Relaxed surfaces of Fe4Ti2O9 (P-1)

Miller indices refer to the conventional cell with roughly a = 5.5 Å, b = 7.5 Å, c = 8.8 Å, alpha = 112.8°, beta = 106.0°, gamma = 96.2°. A slab's termination, or an adsorbate's site, needn't be the most stable one. Unless it was free, the lattice is the bulk crystal's, which may come from another functional.

A (001) slab (16 Fe, 36 O and 8 Ti atoms), relaxed in r2SCAN+U:
60
Lattice="5.4902 0 0 -0.8387 7.5238 0 0 0 30.7049" pbc="T T F"
O 1.286 0.934 6.978
O 3.014 3.335 6.969
O 4.607 5.934 6.977
Fe 4.892 0.428 7.547
Ti 3.37 4.902 7.85
Fe 0.839 6.528 7.764
Ti 1.61 2.501 7.878
O 1.386 4.477 8.502
O 2.725 6.755 8.485
O -0.161 2 8.787
O 2.467 1.92 9.393
O 4.117 4.478 9.483
O 0.005 6.782 9.652
Fe 0.568 4.945 10.226
Fe 0.95 1.057 10.329
Fe 4.058 2.603 10.274
Fe 3.526 6.507 10.337
O 4.524 0.779 10.99
O 0.419 3.134 11.146
O 2.034 5.706 11.289
O 4.659 5.637 11.84
O 3.161 3.173 12.049
O 1.771 0.905 12.052
Fe 3.689 1.139 12.826
Ti 1.223 2.689 12.799
Ti 3.268 4.898 12.834
Fe 0.776 6.505 12.858
O 1.38 4.413 13.549
O 2.782 6.74 13.697
O -0.189 1.947 13.77
O 2.36 1.901 14.436
O 4.041 4.631 14.509
O -0.047 6.958 14.658
Fe 0.557 4.866 15.348
Ti 0.949 1.158 15.407
Fe 3.973 2.708 15.379
Ti 3.556 6.473 15.37
O 4.502 0.674 16.157
O 0.4 2.943 16.154
O 2.165 5.733 16.366
O 4.791 5.665 16.917
O 1.753 0.714 17.06
O 3.139 3.069 17.215
Fe 3.605 1.244 17.931
Fe 1.222 2.79 17.876
Fe 3.298 4.865 17.868
Fe 0.766 6.426 17.979
O 1.329 4.589 18.554
O 2.708 6.893 18.722
O 5.195 1.928 18.812
O 2.334 1.848 19.418
O 4.1 4.616 19.72
O -0.052 6.895 19.704
Ti 0.562 1.346 20.328
Fe 0.495 4.844 20.442
Ti 3.454 6.469 20.356
Fe 2.771 3.419 20.657
O 4.649 0.513 21.236
O 0.887 2.914 21.227
O 2.217 5.438 21.229

A (001) slab with H added as an adsorbate (16 Fe, 1 H, 36 O and 8 Ti atoms, net moment 1 μB), relaxed in r2SCAN+U with the first 17 atoms held:
61
Lattice="5.4902 0 0 -0.8387 7.5238 0 0 0 30.7049" pbc="T T F"
O 1.286 0.934 6.978
O 3.014 3.335 6.969
O 4.607 5.934 6.977
Fe 4.892 0.428 7.547
Ti 3.37 4.902 7.85
Fe 0.839 6.528 7.764
Ti 1.61 2.501 7.878
O 1.386 4.477 8.502
O 2.725 6.755 8.485
O -0.161 2 8.787
O 2.467 1.92 9.393
O 4.117 4.478 9.483
O 0.005 6.782 9.652
Fe 0.568 4.945 10.226
Fe 0.95 1.057 10.329
Fe 4.058 2.603 10.274
Fe 3.526 6.507 10.337
O 4.524 0.779 10.989
O 0.414 3.133 11.146
O 2.036 5.701 11.286
O 4.66 5.635 11.834
O 3.15 3.171 12.045
O 1.767 0.899 12.056
Fe 3.685 1.129 12.829
Ti 1.221 2.696 12.8
Ti 3.266 4.897 12.823
Fe 0.779 6.498 12.855
O 1.374 4.419 13.546
O 2.786 6.721 13.705
O -0.192 1.948 13.766
O 2.367 1.919 14.435
O 4.041 4.604 14.496
O -0.039 6.945 14.66
Ti 0.947 1.147 15.387
Fe 3.97 2.708 15.399
Fe 0.548 4.882 15.365
Ti 3.564 6.415 15.383
O 4.516 0.672 16.126
O 0.384 2.957 16.152
O 2.182 5.693 16.374
O 4.751 5.61 16.902
O 1.778 0.741 17.003
O 3.137 3.128 17.236
Fe 3.622 1.265 17.805
Fe 1.22 2.872 17.852
Fe 3.306 4.929 17.941
Fe 0.833 6.456 17.937
O 1.392 4.612 18.699
O 2.866 6.929 18.747
O 5.15 2.087 18.826
O 2.254 1.735 19.288
O 4.055 4.719 20.038
O -0.101 7.028 20.158
Ti 0.582 1.477 20.32
Ti 3.529 6.692 20.399
Fe 3.231 2.921 20.48
Fe 0.574 4.821 20.561
O 4.362 0.948 21.081
O 1.168 2.932 21.259
O 2.121 5.884 21.554
H 1.727 6.528 22.151

A (001) slab with H added as an adsorbate (16 Fe, 1 H, 36 O and 8 Ti atoms, net moment 1 μB), relaxed in r2SCAN+U with the first 17 atoms held:
61
Lattice="5.4902 0 0 -0.8387 7.5238 0 0 0 30.7049" pbc="T T F"
O 1.286 0.934 6.978
O 3.014 3.335 6.969
O 4.607 5.934 6.977
Fe 4.892 0.428 7.547
Ti 3.37 4.902 7.85
Fe 0.839 6.528 7.764
Ti 1.61 2.501 7.878
O 1.386 4.477 8.502
O 2.725 6.755 8.485
O -0.161 2 8.787
O 2.467 1.92 9.393
O 4.117 4.478 9.483
O 0.005 6.782 9.652
Fe 0.568 4.945 10.226
Fe 0.95 1.057 10.329
Fe 4.058 2.603 10.274
Fe 3.526 6.507 10.337
O 4.525 0.779 10.989
O 0.414 3.135 11.145
O 2.036 5.703 11.286
O 4.66 5.636 11.835
O 3.15 3.173 12.045
O 1.767 0.901 12.056
Fe 3.685 1.133 12.827
Ti 1.221 2.699 12.798
Ti 3.266 4.9 12.824
Fe 0.778 6.501 12.854
O 1.373 4.422 13.544
O 2.786 6.725 13.702
O -0.192 1.952 13.765
O 2.367 1.922 14.433
O 4.04 4.608 14.497
O -0.04 6.949 14.659
Ti 0.946 1.152 15.385
Fe 3.97 2.709 15.398
Fe 0.548 4.887 15.361
Ti 3.563 6.422 15.381
O 4.515 0.677 16.126
O 0.386 2.962 16.147
O 2.18 5.698 16.372
O 4.749 5.616 16.901
O 1.78 0.747 16.999
O 3.138 3.136 17.236
Fe 3.621 1.275 17.811
Fe 1.224 2.878 17.845
Fe 3.304 4.937 17.941
Fe 0.833 6.463 17.925
O 1.382 4.62 18.692
O 2.863 6.937 18.746
O 5.158 2.083 18.811
O 2.253 1.741 19.289
O 4.046 4.724 20.035
O -0.106 7.034 20.155
Ti 0.58 1.477 20.303
Ti 3.519 6.708 20.399
Fe 3.149 2.985 20.538
Fe 0.558 4.841 20.546
O 4.361 0.953 21.073
O 1.177 2.942 21.254
O 2.108 5.89 21.548
H 1.69 6.554 22.109

A (001) slab with H added as an adsorbate (16 Fe, 1 H, 36 O and 8 Ti atoms, net moment 1 μB), relaxed in r2SCAN+U with the first 17 atoms held:
61
Lattice="5.4902 0 0 -0.8387 7.5238 0 0 0 30.7049" pbc="T T F"
O 1.286 0.934 6.978
O 3.014 3.335 6.969
O 4.607 5.934 6.977
Fe 4.892 0.428 7.547
Ti 3.37 4.902 7.85
Fe 0.839 6.528 7.764
Ti 1.61 2.501 7.878
O 1.386 4.477 8.502
O 2.725 6.755 8.485
O -0.161 2 8.787
O 2.467 1.92 9.393
O 4.117 4.478 9.483
O 0.005 6.782 9.652
Fe 0.568 4.945 10.226
Fe 0.95 1.057 10.329
Fe 4.058 2.603 10.274
Fe 3.526 6.507 10.337
O 4.524 0.779 10.99
O 0.412 3.133 11.149
O 2.034 5.703 11.283
O 4.663 5.636 11.834
O 3.149 3.167 12.048
O 1.767 0.903 12.059
Fe 3.689 1.136 12.831
Ti 1.221 2.698 12.795
Ti 3.268 4.899 12.824
Fe 0.778 6.504 12.859
O 1.373 4.421 13.541
O 2.792 6.728 13.69
O -0.185 1.945 13.783
O 2.365 1.917 14.448
O 4.04 4.599 14.485
O -0.034 6.972 14.671
Fe 0.54 4.872 15.348
Ti 0.947 1.171 15.398
Fe 3.965 2.702 15.409
Ti 3.567 6.435 15.375
O 4.502 0.664 16.163
O 0.375 2.949 16.165
O 2.171 5.696 16.336
O 4.728 5.602 16.851
O 1.766 0.805 17.081
O 3.152 3.072 17.266
Fe 3.613 1.234 17.874
Fe 1.221 2.806 17.871
Fe 3.288 4.894 17.874
Fe 0.807 6.44 17.878
O 1.362 4.572 18.592
O 5.192 1.911 18.838
O 2.747 6.951 18.794
O 2.285 1.904 19.554
O 4.114 4.675 19.802
O -0.09 6.934 19.812
Ti 0.59 1.205 20.246
Fe 0.503 4.968 20.403
Ti 3.412 6.523 20.419
Fe 2.796 3.475 20.681
O 4.627 0.576 21.301
O 2.185 5.428 21.306
O 0.934 2.872 21.456
H 0.612 2.908 22.361

A (001) slab with H added as an adsorbate (16 Fe, 1 H, 36 O and 8 Ti atoms, net moment 1 μB), relaxed in r2SCAN+U with the first 17 atoms held:
61
Lattice="5.4902 0 0 -0.8387 7.5238 0 0 0 30.7049" pbc="T T F"
O 1.286 0.934 6.978
O 3.014 3.335 6.969
O 4.607 5.934 6.977
Fe 4.892 0.428 7.547
Ti 3.37 4.902 7.85
Fe 0.839 6.528 7.764
Ti 1.61 2.501 7.878
O 1.386 4.477 8.502
O 2.725 6.755 8.485
O -0.161 2 8.787
O 2.467 1.92 9.393
O 4.117 4.478 9.483
O 0.005 6.782 9.652
Fe 0.568 4.945 10.226
Fe 0.95 1.057 10.329
Fe 4.058 2.603 10.274
Fe 3.526 6.507 10.337
O 4.518 0.78 10.993
O 0.411 3.116 11.154
O 2.054 5.679 11.25
O 4.653 5.628 11.843
O 1.747 0.864 12.069
O 3.135 3.167 12.063
Fe 3.677 1.17 12.829
Ti 1.206 2.716 12.832
Ti 3.248 4.903 12.83
Fe 0.763 6.506 12.798
O 1.349 4.459 13.508
O 2.768 6.762 13.689
O 5.26 1.984 13.807
O 2.302 1.913 14.408
O 4.013 4.665 14.519
O -0.026 6.931 14.713
Ti 0.93 1.145 15.408
Fe 3.946 2.753 15.412
Fe 0.535 4.913 15.406
Ti 3.543 6.512 15.356
O 4.53 0.719 16.058
O 0.444 3.052 16.138
O 2.133 5.817 16.41
O 4.744 5.743 16.994
O 1.731 0.79 17.118
O 3.144 3.142 17.198
Fe 1.26 2.823 17.801
Fe 3.263 4.916 17.877
Fe 3.682 1.247 17.976
Fe 0.752 6.458 17.961
O 1.315 4.598 18.592
O 2.706 6.846 18.834
O -0.16 1.965 18.871
O 2.472 1.803 19.707
O 4.089 4.623 19.775
O -0.06 6.915 19.77
Ti 0.763 1.403 20.303
Ti 3.494 6.393 20.369
Fe 0.511 4.862 20.48
Fe 2.753 3.476 20.753
O 0.835 2.971 21.316
O 2.239 5.467 21.327
O 4.871 0.422 21.511
H 4.345 0.851 22.19

A (001) slab with H added as an adsorbate (16 Fe, 1 H, 36 O and 8 Ti atoms, net moment 1 μB), relaxed in r2SCAN+U with the first 17 atoms held:
61
Lattice="5.4902 0 0 -0.8387 7.5238 0 0 0 30.7049" pbc="T T F"
O 1.286 0.934 6.978
O 3.014 3.335 6.969
O 4.607 5.934 6.977
Fe 4.892 0.428 7.547
Ti 3.37 4.902 7.85
Fe 0.839 6.528 7.764
Ti 1.61 2.501 7.878
O 1.386 4.477 8.502
O 2.725 6.755 8.485
O -0.161 2 8.787
O 2.467 1.92 9.393
O 4.117 4.478 9.483
O 0.005 6.782 9.652
Fe 0.568 4.945 10.226
Fe 0.95 1.057 10.329
Fe 4.058 2.603 10.274
Fe 3.526 6.507 10.337
O 4.521 0.78 10.988
O 0.41 3.122 11.144
O 2.046 5.687 11.251
O 4.642 5.637 11.857
O 1.761 0.87 12.067
O 3.135 3.174 12.069
Fe 3.677 1.159 12.821
Ti 1.2 2.715 12.814
Ti 3.22 4.915 12.834
Fe 0.731 6.513 12.82
O 1.331 4.451 13.505
O 2.729 6.764 13.71
O -0.214 1.944 13.756
O 2.316 1.925 14.438
O 3.978 4.661 14.523
O -0.101 6.962 14.725
Ti 0.894 1.198 15.422
Fe 3.903 2.729 15.393
Fe 0.499 4.909 15.4
Ti 3.515 6.506 15.381
O 0.339 3.025 16.078
O 4.451 0.723 16.166
O 2.094 5.79 16.397
O 4.682 5.729 16.983
O 1.705 0.762 17.074
O 3.161 3.124 17.26
Fe 3.515 1.318 17.914
Fe 1.13 2.891 17.852
Fe 3.203 4.883 17.903
Fe 0.725 6.45 17.898
O 1.326 4.732 18.658
O 2.618 7.044 18.825
O 5.066 1.958 18.91
O 2.231 1.958 19.588
O -0.135 6.974 19.652
O 4.038 4.719 19.832
Ti 0.538 1.252 20.215
Ti 3.349 6.54 20.409
Fe 0.425 4.995 20.456
Fe 2.709 3.532 20.702
O 2.113 5.503 21.334
O 4.705 0.496 21.359
O 0.794 2.97 21.438
H 0.518 2.944 22.358

A (001) slab with H added as an adsorbate (16 Fe, 1 H, 36 O and 8 Ti atoms, net moment 1 μB), relaxed in r2SCAN+U with the first 17 atoms held:
61
Lattice="5.4902 0 0 -0.8387 7.5238 0 0 0 30.7049" pbc="T T F"
O 1.286 0.934 6.978
O 3.014 3.335 6.969
O 4.607 5.934 6.977
Fe 4.892 0.428 7.547
Ti 3.37 4.902 7.85
Fe 0.839 6.528 7.764
Ti 1.61 2.501 7.878
O 1.386 4.477 8.502
O 2.725 6.755 8.485
O -0.161 2 8.787
O 2.467 1.92 9.393
O 4.117 4.478 9.483
O 0.005 6.782 9.652
Fe 0.568 4.945 10.226
Fe 0.95 1.057 10.329
Fe 4.058 2.603 10.274
Fe 3.526 6.507 10.337
O 4.52 0.78 10.992
O 0.407 3.122 11.148
O 2.048 5.683 11.247
O 4.644 5.634 11.852
O 1.756 0.869 12.069
O 3.129 3.174 12.068
Fe 3.672 1.169 12.826
Ti 1.204 2.722 12.822
Ti 3.228 4.915 12.83
Fe 0.742 6.508 12.81
O 1.329 4.458 13.508
O 2.737 6.762 13.694
O 5.268 1.959 13.77
O 2.292 1.939 14.438
O 3.979 4.66 14.521
O -0.08 6.941 14.715
Ti 0.856 1.167 15.389
Fe 3.872 2.738 15.414
Fe 0.491 4.904 15.399
Ti 3.503 6.5 15.375
O 4.448 0.71 16.096
O 0.322 3.039 16.138
O 2.08 5.813 16.4
O 4.687 5.727 16.979
O 1.615 0.803 17.082
O 3.063 3.152 17.272
Fe 1.175 2.825 17.842
Fe 3.227 4.918 17.929
Fe 0.744 6.469 17.881
Fe 3.554 1.232 17.95
O 1.259 4.606 18.586
O 2.639 6.86 18.827
O 5.21 1.99 18.894
O 2.292 1.9 19.646
O -0.094 6.93 19.641
O 4.057 4.661 19.85
Ti 0.595 1.217 20.222
Fe 0.453 4.94 20.435
Ti 3.374 6.481 20.434
Fe 2.738 3.482 20.741
O 4.727 0.464 21.339
O 2.126 5.444 21.341
O 0.819 2.934 21.459
H 0.506 2.913 22.367

A (001) slab with H added as an adsorbate (16 Fe, 1 H, 36 O and 8 Ti atoms, net moment 1 μB), relaxed in r2SCAN+U with the first 17 atoms held:
61
Lattice="5.4902 0 0 -0.8387 7.5238 0 0 0 30.7049" pbc="T T F"
O 1.286 0.934 6.978
O 3.014 3.335 6.969
O 4.607 5.934 6.977
Fe 4.892 0.428 7.547
Ti 3.37 4.902 7.85
Fe 0.839 6.528 7.764
Ti 1.61 2.501 7.878
O 1.386 4.477 8.502
O 2.725 6.755 8.485
O -0.161 2 8.787
O 2.467 1.92 9.393
O 4.117 4.478 9.483
O 0.005 6.782 9.652
Fe 0.568 4.945 10.226
Fe 0.95 1.057 10.329
Fe 4.058 2.603 10.274
Fe 3.526 6.507 10.337
O 4.521 0.779 10.992
O 0.407 3.121 11.146
O 2.05 5.681 11.245
O 4.648 5.627 11.847
O 1.759 0.87 12.072
O 3.13 3.169 12.067
Fe 3.679 1.151 12.831
Ti 1.204 2.724 12.813
Ti 3.227 4.924 12.827
Fe 0.741 6.512 12.815
O 1.338 4.45 13.499
O 2.739 6.738 13.689
O 5.267 1.963 13.776
O 2.299 1.94 14.459
O 4.004 4.638 14.518
O -0.116 6.995 14.693
Ti 0.856 1.174 15.383
Fe 3.857 2.737 15.432
Fe 0.464 4.969 15.37
Ti 3.477 6.455 15.415
O 4.411 0.721 16.137
O 0.254 3.028 16.12
O 2.023 5.751 16.318
O 4.569 5.695 16.924
O 1.648 0.869 17.107
O 3.003 3.119 17.288
Fe 3.531 1.279 17.841
Fe 1.062 2.891 17.8
Fe 3.142 4.947 17.941
Fe 0.642 6.517 17.98
O 1.195 4.622 18.606
O 5.151 1.952 18.801
O 2.632 6.972 18.771
O 2.361 1.834 19.69
O 3.95 4.707 19.776
O -0.244 7.019 20.125
H 2.988 1.321 20.277
Ti 0.313 1.43 20.428
Ti 3.303 6.572 20.419
Fe 0.339 4.964 20.492
Fe 2.604 3.605 20.806
O 4.201 0.785 21.16
O 0.725 2.992 21.286
O 2.092 5.522 21.337

A (001) slab with H added as an adsorbate (16 Fe, 1 H, 36 O and 8 Ti atoms, net moment 1 μB), relaxed in r2SCAN+U with the first 17 atoms held:
61
Lattice="5.4902 0 0 -0.8387 7.5238 0 0 0 30.7049" pbc="T T F"
O 1.286 0.934 6.978
O 3.014 3.335 6.969
O 4.607 5.934 6.977
Fe 4.892 0.428 7.547
Ti 3.37 4.902 7.85
Fe 0.839 6.528 7.764
Ti 1.61 2.501 7.878
O 1.386 4.477 8.502
O 2.725 6.755 8.485
O -0.161 2 8.787
O 2.467 1.92 9.393
O 4.117 4.478 9.483
O 0.005 6.782 9.652
Fe 0.568 4.945 10.226
Fe 0.95 1.057 10.329
Fe 4.058 2.603 10.274
Fe 3.526 6.507 10.337
O 4.519 0.78 10.991
O 0.408 3.121 11.147
O 2.049 5.682 11.246
O 4.641 5.633 11.852
O 1.757 0.868 12.069
O 3.131 3.173 12.07
Fe 3.672 1.165 12.826
Ti 1.199 2.721 12.825
Ti 3.229 4.915 12.833
Fe 0.748 6.51 12.797
O 1.328 4.461 13.501
O 2.735 6.759 13.695
O 5.265 1.956 13.764
O 2.281 1.945 14.447
O 3.971 4.661 14.533
O -0.069 6.934 14.71
Ti 0.858 1.133 15.396
Fe 3.861 2.734 15.401
Fe 0.485 4.952 15.383
Ti 3.483 6.496 15.387
O 4.464 0.724 16.056
O 0.289 3.075 16.102
O 2.07 5.814 16.403
O 4.668 5.752 17.003
O 1.614 0.817 17.1
O 3.036 3.098 17.345
Fe 1.113 2.899 17.759
Fe 3.192 4.929 17.933
Fe 3.625 1.281 17.967
Fe 0.666 6.518 17.986
O 1.234 4.654 18.583
O 2.636 6.947 18.801
O -0.144 2.002 18.906
O 3.998 4.686 19.774
O -0.107 6.962 19.769
O 2.551 1.76 20.148
Ti 3.43 6.518 20.378
Ti 0.531 1.458 20.47
Fe 0.415 4.958 20.469
H 3.245 1.26 20.65
Fe 2.675 3.634 20.904
O 4.588 0.598 21.305
O 0.706 3.1 21.293
O 2.154 5.559 21.318

A (001) slab with H added as an adsorbate (16 Fe, 1 H, 36 O and 8 Ti atoms, net moment 1 μB), relaxed in r2SCAN+U with the first 17 atoms held:
61
Lattice="5.4902 0 0 -0.8387 7.5238 0 0 0 30.7049" pbc="T T F"
O 1.286 0.934 6.978
O 3.014 3.335 6.969
O 4.607 5.934 6.977
Fe 4.892 0.428 7.547
Ti 3.37 4.902 7.85
Fe 0.839 6.528 7.764
Ti 1.61 2.501 7.878
O 1.386 4.477 8.502
O 2.725 6.755 8.485
O -0.161 2 8.787
O 2.467 1.92 9.393
O 4.117 4.478 9.483
O 0.005 6.782 9.652
Fe 0.568 4.945 10.226
Fe 0.95 1.057 10.329
Fe 4.058 2.603 10.274
Fe 3.526 6.507 10.337
O 4.52 0.779 10.984
O 0.408 3.124 11.14
O 2.043 5.689 11.252
O 4.633 5.637 11.856
O 1.757 0.871 12.07
O 3.133 3.174 12.065
Fe 3.666 1.159 12.817
Ti 1.179 2.712 12.823
Ti 3.208 4.908 12.821
Fe 0.72 6.516 12.829
O 1.328 4.455 13.5
O 5.258 1.939 13.734
O 2.722 6.766 13.707
O 2.299 1.944 14.457
O 3.973 4.663 14.528
O -0.108 6.985 14.727
Fe 3.853 2.749 15.422
Fe 0.508 4.951 15.401
Ti 3.518 6.483 15.362
Ti 0.882 1.219 15.454
O 0.258 3.029 16.015
O 4.443 0.736 16.143
O 2.094 5.79 16.373
O 4.679 5.751 17.011
O 1.701 0.789 17.116
O 3.049 3.121 17.316
Fe 3.568 1.296 17.831
Fe 1.048 2.947 17.825
Fe 3.181 4.935 17.916
Fe 0.656 6.508 18.025
O 1.288 4.755 18.647
O 5.154 1.945 18.842
O 2.635 7.032 18.787
O 3.987 4.72 19.769
O -0.139 7.002 19.793
O 2.484 1.779 20.027
Ti 0.439 1.455 20.393
Ti 3.389 6.536 20.374
H 3.144 1.262 20.544
Fe 0.387 4.992 20.489
Fe 2.64 3.635 20.835
O 0.662 3.097 21.208
O 4.523 0.624 21.287
O 2.128 5.574 21.321

A (001) slab with H added as an adsorbate (16 Fe, 1 H, 36 O and 8 Ti atoms, net moment 1 μB), relaxed in r2SCAN+U with the first 17 atoms held:
61
Lattice="5.4902 0 0 -0.8387 7.5238 0 0 0 30.7049" pbc="T T F"
O 1.286 0.934 6.978
O 3.014 3.335 6.969
O 4.607 5.934 6.977
Fe 4.892 0.428 7.547
Ti 3.37 4.902 7.85
Fe 0.839 6.528 7.764
Ti 1.61 2.501 7.878
O 1.386 4.477 8.502
O 2.725 6.755 8.485
O -0.161 2 8.787
O 2.467 1.92 9.393
O 4.117 4.478 9.483
O 0.005 6.782 9.652
Fe 0.568 4.945 10.226
Fe 0.95 1.057 10.329
Fe 4.058 2.603 10.274
Fe 3.526 6.507 10.337
O 4.519 0.78 10.994
O 0.415 3.12 11.147
O 2.051 5.681 11.246
O 4.647 5.631 11.851
O 1.756 0.868 12.072
O 3.137 3.172 12.066
Fe 3.679 1.168 12.83
Ti 1.208 2.722 12.821
Ti 3.239 4.912 12.836
Fe 0.756 6.508 12.802
O 1.331 4.462 13.509
O 2.75 6.759 13.691
O -0.215 1.965 13.772
O 2.298 1.937 14.443
O 3.982 4.653 14.527
O -0.061 6.927 14.717
Ti 0.866 1.152 15.395
Fe 3.883 2.73 15.41
Fe 0.493 4.908 15.396
Ti 3.507 6.51 15.375
O 4.467 0.714 16.065
O 0.335 3.046 16.147
O 2.084 5.805 16.407
O 4.682 5.724 16.983
O 1.618 0.805 17.095
O 3.08 3.121 17.308
Fe 1.175 2.826 17.838
Fe 3.217 4.924 17.929
Fe 0.726 6.471 17.878
Fe 3.575 1.283 18.011
O 1.268 4.619 18.595
O 2.634 6.926 18.812
O 5.251 2.021 18.924
O -0.106 6.956 19.641
O 2.326 1.895 19.791
O 4.038 4.705 19.841
Ti 0.618 1.246 20.27
Fe 0.437 4.968 20.432
Ti 3.375 6.525 20.426
Fe 2.723 3.533 20.782
O 2.118 5.488 21.328
O 4.747 0.468 21.374
O 0.756 3.003 21.477
H 0.441 2.988 22.385

A (001) slab with H added as an adsorbate (16 Fe, 1 H, 36 O and 8 Ti atoms, net moment 1 μB), relaxed in r2SCAN+U with the first 17 atoms held:
61
Lattice="5.4902 0 0 -0.8387 7.5238 0 0 0 30.7049" pbc="T T F"
O 1.286 0.934 6.978
O 3.014 3.335 6.969
O 4.607 5.934 6.977
Fe 4.892 0.428 7.547
Ti 3.37 4.902 7.85
Fe 0.839 6.528 7.764
Ti 1.61 2.501 7.878
O 1.386 4.477 8.502
O 2.725 6.755 8.485
O -0.161 2 8.787
O 2.467 1.92 9.393
O 4.117 4.478 9.483
O 0.005 6.782 9.652
Fe 0.568 4.945 10.226
Fe 0.95 1.057 10.329
Fe 4.058 2.603 10.274
Fe 3.526 6.507 10.337
O 4.52 0.78 10.995
O 0.412 3.121 11.144
O 2.048 5.684 11.246
O 4.648 5.628 11.854
O 1.758 0.876 12.071
O 3.134 3.176 12.067
Fe 3.68 1.166 12.832
Ti 1.206 2.721 12.815
Ti 3.223 4.922 12.83
Fe 0.74 6.513 12.811
O 1.324 4.456 13.504
O 2.745 6.758 13.684
O 5.266 1.977 13.779
O 2.295 1.936 14.451
O 3.962 4.65 14.534
O -0.11 6.985 14.68
Ti 0.854 1.17 15.386
Fe 3.86 2.737 15.444
Fe 0.47 4.906 15.376
Ti 3.476 6.476 15.395
O 0.298 3.039 16.145
O 4.428 0.722 16.151
O 2.011 5.85 16.322
O 4.684 5.761 16.936
O 1.658 0.798 17.081
O 3.025 3.07 17.271
Fe 1.157 2.877 17.847
Fe 0.736 6.433 17.844
Fe 3.533 1.29 17.898
Fe 3.244 4.983 17.996
O 1.239 4.63 18.61
O 5.135 1.966 18.836
O 2.605 6.993 18.814
O 2.241 1.924 19.571
O -0.13 6.955 19.609
O 4.079 4.674 20.07
Ti 0.558 1.206 20.193
Ti 3.34 6.497 20.421
Fe 0.457 5.001 20.468
Fe 2.725 3.463 20.754
O 4.706 0.493 21.321
O 2.068 5.544 21.352
O 0.885 2.854 21.478
H 0.55 2.849 22.378

A (001) slab (16 Fe, 36 O and 8 Ti atoms), relaxed in r2SCAN+U with the first 17 atoms held:
60
Lattice="5.4902 0 0 -0.8387 7.5238 0 0 0 30.7049" pbc="T T F"
O 1.286 0.934 6.978
O 3.014 3.335 6.969
O 4.607 5.934 6.977
Fe 4.892 0.428 7.547
Ti 3.37 4.902 7.85
Fe 0.839 6.528 7.764
Ti 1.61 2.501 7.878
O 1.386 4.477 8.502
O 2.725 6.755 8.485
O -0.161 2 8.787
O 2.467 1.92 9.393
O 4.117 4.478 9.483
O 0.005 6.782 9.652
Fe 0.568 4.945 10.226
Fe 0.95 1.057 10.329
Fe 4.058 2.603 10.274
Fe 3.526 6.507 10.337
O 4.519 0.78 10.992
O 0.413 3.121 11.146
O 2.048 5.683 11.248
O 4.645 5.632 11.853
O 1.755 0.87 12.07
O 3.136 3.173 12.068
Fe 3.678 1.16 12.825
Ti 1.207 2.722 12.816
Ti 3.23 4.918 12.836
Fe 0.742 6.51 12.814
O 1.332 4.454 13.511
O 2.74 6.76 13.699
O -0.219 1.961 13.773
O 2.302 1.928 14.441
O 3.987 4.66 14.525
O -0.092 6.96 14.71
Ti 0.873 1.17 15.395
Fe 3.893 2.734 15.389
Fe 0.498 4.913 15.404
Ti 3.495 6.499 15.389
O 4.436 0.723 16.149
O 0.328 3.027 16.136
O 2.082 5.792 16.373
O 4.679 5.737 16.978
O 1.668 0.777 17.069
O 3.058 3.119 17.223
Fe 3.519 1.292 17.941
Fe 1.138 2.834 17.87
Fe 3.206 4.91 17.903
Fe 0.674 6.474 17.99
O 1.244 4.636 18.561
O 2.616 6.948 18.741
O 5.114 1.978 18.81
O 2.249 1.905 19.423
O 4.012 4.665 19.746
O -0.137 6.948 19.728
Ti 0.476 1.4 20.332
Ti 3.365 6.529 20.375
Fe 0.411 4.899 20.452
Fe 2.686 3.469 20.678
O 4.552 0.582 21.239
O 0.805 2.962 21.238
O 2.13 5.494 21.245
